Relaxed structures: R-3m Sb(0001) on I4/mmm Y2BiO2(103)

6 cells of Sb(0001) on 3 of Y2BiO2(103), with [2-1-10] along [3-1-1]; the film is strained by +4.8% and +0.3% in the plane and −3.5% along its normal. The learned potential PET-MAD placed the film on the substrate, for up to three pairs of terminations. DFT then relaxed up to 6 Å on each side of the interface, with the rest of the substrate held and the rest of the film rigid, and the same atoms of each slab alone.

The interface (Bi12O24Sb48Y24), relaxed in r2SCAN+rVV10:
108
Lattice="1.9276 8.8509 0 -11.5655 0 0 0 0 38.4" pbc="T T F"
O -7.711 3.675 6.71
O -3.855 3.675 6.71
O 0 3.675 6.71
Y -9.641 4.497 7.401
Y -5.785 4.497 7.401
Y -1.93 4.497 7.401
Bi -7.725 7.44 7.519
Bi -3.87 7.44 7.519
Bi -0.015 7.44 7.519
Y -7.713 1.634 7.58
Y -3.857 1.634 7.58
Y -0.002 1.634 7.58
O -9.64 2.465 8.218
O -5.785 2.465 8.218
O -1.929 2.465 8.218
O -7.711 1.284 9.719
O -3.856 1.284 9.719
O -0.001 1.284 9.719
Bi -7.71 5.031 10.406
Bi -3.854 5.031 10.406
Bi 0.001 5.031 10.406
Y -9.641 8.012 10.417
Y -5.785 8.012 10.417
Y -1.93 8.012 10.417
Y -9.641 2.106 10.455
Y -5.786 2.106 10.455
Y -1.93 2.106 10.455
O -9.64 0.008 11.141
O -5.785 0.008 11.141
O -1.929 0.008 11.141
O -9.636 7.569 12.598
O -5.788 7.589 12.594
O -1.933 7.579 12.595
Bi -7.741 2.61 13.291
Bi -3.837 2.582 13.314
Bi -0.014 2.578 13.325
Y -5.787 5.512 13.345
Y -7.715 8.42 13.32
Y -3.862 8.434 13.325
Y -0.005 8.408 13.31
Y -9.627 5.5 13.394
Y -1.935 5.514 13.372
O -7.708 6.339 14.098
O 0.006 6.323 14.084
O -3.866 6.353 14.075
O -5.776 5.097 15.515
O -9.609 5.134 15.613
O -1.947 5.162 15.575
Bi -3.779 0.211 16.146
Bi -7.872 0.157 16.212
Bi -0.06 0.189 16.182
Y -5.752 3.018 16.318
Y -1.948 3.067 16.328
Y -7.656 5.906 16.287
Y -3.889 5.929 16.257
Y -0.009 5.917 16.268
Y -9.622 3.092 16.445
O -0.029 3.846 16.931
O -3.874 3.864 16.95
O -7.632 3.825 16.98
Sb -8.48 8.642 19.137
Sb -6.259 1.355 19.207
Sb -1.097 7.181 19.212
Sb -5.351 5.767 19.312
Sb -2.079 2.723 19.469
Sb -9.542 4.336 19.454
Sb -3.591 7.75 20.638
Sb -1.267 0.259 20.733
Sb -8.673 1.855 20.719
Sb -4.565 3.287 20.785
Sb -7.772 6.259 20.812
Sb -0.439 4.739 20.858
Sb -3.897 0.793 22.926
Sb 0.273 2.265 22.916
Sb -7.126 3.729 22.903
Sb -2.957 5.209 22.931
Sb 1.237 6.681 22.949
Sb -6.138 8.162 22.935
Sb -6.365 1.286 24.397
Sb -2.189 2.761 24.397
Sb -9.578 4.236 24.397
Sb -5.402 5.712 24.397
Sb -1.225 7.187 24.397
Sb -8.614 8.662 24.397
Sb -1.415 0.302 26.577
Sb -8.804 1.777 26.577
Sb -4.628 3.252 26.577
Sb -0.451 4.727 26.577
Sb -7.84 6.202 26.577
Sb -3.664 7.678 26.577
Sb -3.912 0.789 28.021
Sb 0.264 2.264 28.021
Sb -7.125 3.739 28.021
Sb -2.949 5.214 28.021
Sb 1.228 6.69 28.021
Sb -6.161 8.165 28.021
Sb -6.427 1.265 30.305
Sb -2.251 2.74 30.305
Sb -9.64 4.215 30.305
Sb -5.463 5.691 30.305
Sb -1.287 7.166 30.305
Sb -8.676 8.641 30.305
Sb -1.525 0.28 31.753
Sb -8.914 1.755 31.753
Sb -4.738 3.23 31.753
Sb -0.561 4.705 31.753
Sb -7.95 6.18 31.753
Sb -3.774 7.655 31.753

The strained slab of R-3m Sb(0001) alone (Sb48), relaxed in r2SCAN+rVV10:
48
Lattice="1.9276 8.8509 0 -11.5655 0 0 0 0 25.6" pbc="T T F"
Sb -6.32 1.308 6.511
Sb -2.144 2.784 6.51
Sb -9.533 4.259 6.512
Sb -5.356 5.734 6.511
Sb -1.18 7.209 6.51
Sb -8.57 8.685 6.512
Sb -1.41 0.324 7.999
Sb -8.797 1.798 7.999
Sb -4.621 3.273 7.998
Sb -0.445 4.748 7.999
Sb -7.833 6.223 7.999
Sb -3.657 7.699 7.998
Sb -3.934 0.799 10.238
Sb 0.242 2.274 10.238
Sb -7.147 3.749 10.238
Sb -2.971 5.224 10.238
Sb 1.206 6.699 10.238
Sb -6.183 8.175 10.238
Sb -6.417 1.288 11.708
Sb -2.241 2.763 11.708
Sb -9.63 4.238 11.708
Sb -5.454 5.713 11.708
Sb -1.277 7.189 11.708
Sb -8.666 8.664 11.708
Sb -1.467 0.304 13.888
Sb -8.856 1.779 13.888
Sb -4.679 3.254 13.888
Sb -0.503 4.729 13.888
Sb -7.892 6.204 13.888
Sb -3.716 7.679 13.888
Sb -3.964 0.791 15.332
Sb 0.212 2.266 15.332
Sb -7.177 3.741 15.332
Sb -3 5.216 15.332
Sb 1.176 6.692 15.332
Sb -6.213 8.167 15.332
Sb -6.479 1.267 17.616
Sb -2.302 2.742 17.616
Sb -9.691 4.217 17.616
Sb -5.515 5.692 17.616
Sb -1.339 7.168 17.616
Sb -8.728 8.643 17.616
Sb -1.577 0.281 19.064
Sb -8.966 1.757 19.064
Sb -4.789 3.232 19.064
Sb -0.613 4.707 19.064
Sb -8.002 6.182 19.064
Sb -3.826 7.657 19.064
